Relaxed structures from a DFT study of Al(N(CH3)2)(CH3) adsorbed on Al-terminated Al3Ta(110)

They can include metastable forms and reference structures, such as a clean host or a free molecule. Learned potentials proposed many of the starting structures, and made any amorphous part.

A slab (Al67C3H9NTa18), relaxed in rev-vdW-DF2 with the first 48 atoms held:
98
Lattice="10.8783 0 0 -2.7196 12.8247 0 0 0 25" pbc="T T F"
Al 1.36 2.138 6
Al 4.079 2.138 6
Al 6.799 2.138 6
Al 9.518 2.138 6
Al -1.36 6.412 6
Al 1.36 6.412 6
Al 4.079 6.412 6
Al 6.799 6.412 6
Al -1.36 10.687 6
Al 1.36 10.687 6
Al 4.079 10.687 6
Al 6.799 10.687 6
Al 0 0 7.36
Ta 2.72 0 7.36
Al 5.439 0 7.36
Ta 8.159 0 7.36
Ta 0 4.275 7.36
Al 2.72 4.275 7.36
Ta 5.439 4.275 7.36
Al 8.159 4.275 7.36
Al 0 8.55 7.36
Ta 2.72 8.55 7.36
Al 5.439 8.55 7.36
Ta 8.159 8.55 7.36
Al 1.36 2.138 8.72
Al 4.079 2.138 8.72
Al 6.799 2.138 8.72
Al 9.518 2.138 8.72
Al -1.36 6.412 8.72
Al 1.36 6.412 8.72
Al 4.079 6.412 8.72
Al 6.799 6.412 8.72
Al -1.36 10.687 8.72
Al 1.36 10.687 8.72
Al 4.079 10.687 8.72
Al 6.799 10.687 8.72
Ta 0 0 10.079
Al 2.72 0 10.079
Ta 5.439 0 10.079
Al 8.159 0 10.079
Al 0 4.275 10.079
Ta 2.72 4.275 10.079
Al 5.439 4.275 10.079
Ta 8.159 4.275 10.079
Ta 0 8.55 10.079
Al 2.72 8.55 10.079
Ta 5.439 8.55 10.079
Al 8.159 8.55 10.079
Al 1.36 2.135 11.413
Al 4.078 2.143 11.416
Al 6.802 2.137 11.414
Al 9.519 2.132 11.411
Al 1.363 6.421 11.395
Al 4.077 6.41 11.445
Al 6.794 6.407 11.393
Al 9.514 6.411 11.408
Al -1.363 10.691 11.412
Al 1.359 10.691 11.393
Al 4.079 10.684 11.417
Al 6.798 10.688 11.415
Ta 2.716 0.005 12.786
Ta 8.159 0.002 12.789
Ta 0.001 4.264 12.777
Ta 5.452 4.284 12.79
Ta 2.705 8.549 12.817
Ta 8.154 8.55 12.779
Al 5.44 0.013 13.02
Al 10.875 0.001 13.008
Al 2.734 4.294 13.029
Al 8.171 4.257 12.992
Al 5.438 8.517 12.981
Al -0.026 8.561 12.966
Al 1.296 6.37 13.992
Al 6.847 6.385 14.001
Al 1.332 10.719 14.01
Al 1.363 2.141 14.051
Al 4.081 2.147 14.059
Al 6.795 2.147 14.055
Al 9.518 2.133 14.052
Al 9.512 6.411 14.052
Al -1.375 10.692 14.05
Al 4.098 10.706 14.051
Al 6.796 10.681 14.055
Al 4.15 6.38 14.202
Al 2.613 8.324 15.527
N 3.935 6.958 16.112
H 5.538 8.359 16.123
H 2.477 5.471 16.553
C 5.127 7.551 16.75
H 5.919 6.793 16.898
H 0.715 9.467 16.885
C 3.396 5.897 16.988
H 4.13 5.079 17.1
C 1.69 9.016 17.134
H 2.288 9.799 17.63
H 4.869 7.97 17.74
H 1.506 8.223 17.877
H 3.158 6.295 17.989

A slab (Al67C3H9NTa18), relaxed in rev-vdW-DF2 with the first 48 atoms held:
98
Lattice="10.8783 0 0 -2.7196 12.8247 0 0 0 25" pbc="T T F"
Al 1.36 2.138 6
Al 4.079 2.138 6
Al 6.799 2.138 6
Al 9.518 2.138 6
Al -1.36 6.412 6
Al 1.36 6.412 6
Al 4.079 6.412 6
Al 6.799 6.412 6
Al -1.36 10.687 6
Al 1.36 10.687 6
Al 4.079 10.687 6
Al 6.799 10.687 6
Al 0 0 7.36
Ta 2.72 0 7.36
Al 5.439 0 7.36
Ta 8.159 0 7.36
Ta 0 4.275 7.36
Al 2.72 4.275 7.36
Ta 5.439 4.275 7.36
Al 8.159 4.275 7.36
Al 0 8.55 7.36
Ta 2.72 8.55 7.36
Al 5.439 8.55 7.36
Ta 8.159 8.55 7.36
Al 1.36 2.138 8.72
Al 4.079 2.138 8.72
Al 6.799 2.138 8.72
Al 9.518 2.138 8.72
Al -1.36 6.412 8.72
Al 1.36 6.412 8.72
Al 4.079 6.412 8.72
Al 6.799 6.412 8.72
Al -1.36 10.687 8.72
Al 1.36 10.687 8.72
Al 4.079 10.687 8.72
Al 6.799 10.687 8.72
Ta 0 0 10.079
Al 2.72 0 10.079
Ta 5.439 0 10.079
Al 8.159 0 10.079
Al 0 4.275 10.079
Ta 2.72 4.275 10.079
Al 5.439 4.275 10.079
Ta 8.159 4.275 10.079
Ta 0 8.55 10.079
Al 2.72 8.55 10.079
Ta 5.439 8.55 10.079
Al 8.159 8.55 10.079
Al 1.355 2.14 11.441
Al 4.077 2.136 11.415
Al 6.797 2.137 11.415
Al 9.513 2.139 11.412
Al 4.08 6.414 11.387
Al 6.801 6.411 11.406
Al 9.516 6.41 11.403
Al -1.354 10.686 11.416
Al 1.358 10.678 11.419
Al 4.08 10.685 11.417
Al 6.803 10.694 11.412
Al 1.346 6.424 11.45
Ta -0.028 4.28 12.758
Al 2.682 4.312 12.826
Ta 5.428 4.268 12.809
Ta 2.726 8.528 12.795
Ta 8.166 8.555 12.787
Ta 0.002 12.818 12.781
Ta 5.443 12.82 12.788
Al 0.007 0.003 13.015
Al 8.144 4.265 13.015
Al 0.012 8.519 13.048
Al 5.456 8.579 12.983
Al 2.728 12.794 12.996
Al 9.522 2.14 14.045
Al 6.822 6.427 14.042
Al 9.504 6.395 14.022
Al 4.122 6.468 13.986
Al 4.071 2.082 14.061
Al 6.813 2.122 14.059
Al 1.397 2.167 14.128
Al -1.347 10.684 14.054
Al 1.362 10.673 14.065
Al 4.077 10.675 14.06
Al 6.804 10.691 14.055
Al 1.36 6.346 14.237
Al 3.079 4.274 15.51
H 0.07 4.295 16.145
N 1.713 5.646 16.093
H 3.184 7.13 16.536
C 0.56 5.035 16.792
H 4.771 3.015 17.035
C 2.311 6.649 17.006
H -0.186 5.808 17.058
C 4.135 3.904 17.154
H 1.576 7.441 17.235
H 4.797 4.754 17.387
H 0.888 4.542 17.724
H 3.476 3.735 18.023
H 2.631 6.183 17.952
